Relaxed structures from a DFT study of a free-standing 0.62 nm diameter [111] nanowire of ZrN (Fm-3m); 20 atoms per repeat

They can include metastable forms, forms that only their symmetry keeps from distorting, and reference structures, such as a clean host or a free molecule. Many lattices were held, and may come from another functional.

A wire (10 N and 10 Zr atoms), relaxed in PBEsol:
20
Lattice="7.9368 0 0 0 16.6 0 0 -8.3 14.376" pbc="T F F"
N 1.076 3.882 4.893
Zr 7.847 5.471 4.9
Zr 5.116 3.688 4.998
N 4.097 5.396 5.029
Zr 2.472 4.681 6.268
N 1.076 6.271 6.272
Zr 0 2.802 6.409
N 3.968 2.821 6.421
N 6.577 4.591 6.423
Zr 5.116 6.278 6.493
Zr 2.821 2.022 7.883
N 1.36 3.708 7.953
Zr 0 5.499 7.966
N 3.968 5.479 7.955
N 6.861 2.029 8.104
Zr 5.465 3.619 8.107
N 3.839 2.904 9.347
Zr 2.821 4.612 9.379
Zr 0.09 2.829 9.476
N 6.861 4.417 9.483

A wire (10 N and 10 Zr atoms), relaxed in r2SCAN:
20
Lattice="7.9368 0 0 0 16.6 0 0 -8.3 14.376" pbc="T F F"
N 1.077 3.888 4.901
Zr 7.835 5.476 4.893
Zr 5.111 3.655 4.972
N 4.123 5.393 5.037
Zr 2.465 4.695 6.245
N 1.077 6.263 6.271
Zr 7.936 2.742 6.374
N 3.968 2.811 6.415
N 6.553 4.585 6.434
Zr 5.111 6.317 6.507
Zr 2.826 1.983 7.869
N 1.384 3.715 7.942
N 3.969 5.489 7.961
Zr 0.001 5.558 8.002
N 6.86 2.037 8.105
Zr 5.472 3.605 8.131
N 3.813 2.907 9.339
Zr 2.826 4.645 9.404
Zr 0.102 2.824 9.483
N 6.859 4.412 9.475

A wire (10 N and 10 Zr atoms, net moment 2 μB), relaxed in r2SCAN:
20
Lattice="7.9368 0 0 0 16.6 0 0 -8.3 14.376" pbc="T F F"
N 1.08 3.884 4.911
Zr 7.855 5.473 4.894
Zr 5.142 3.647 4.987
N 4.113 5.383 5.049
Zr 2.484 4.696 6.241
Zr 7.911 2.704 6.335
N 1.073 6.252 6.299
N 3.97 2.814 6.427
N 6.547 4.595 6.415
Zr 5.145 6.301 6.509
Zr 2.81 1.994 7.863
N 1.412 3.699 7.964
N 3.97 5.487 7.964
Zr 7.916 5.605 8.015
N 6.866 2.043 8.09
Zr 5.452 3.618 8.124
N 3.808 2.916 9.333
Zr 2.805 4.654 9.387
Zr 0.077 2.822 9.476
N 6.868 4.412 9.478
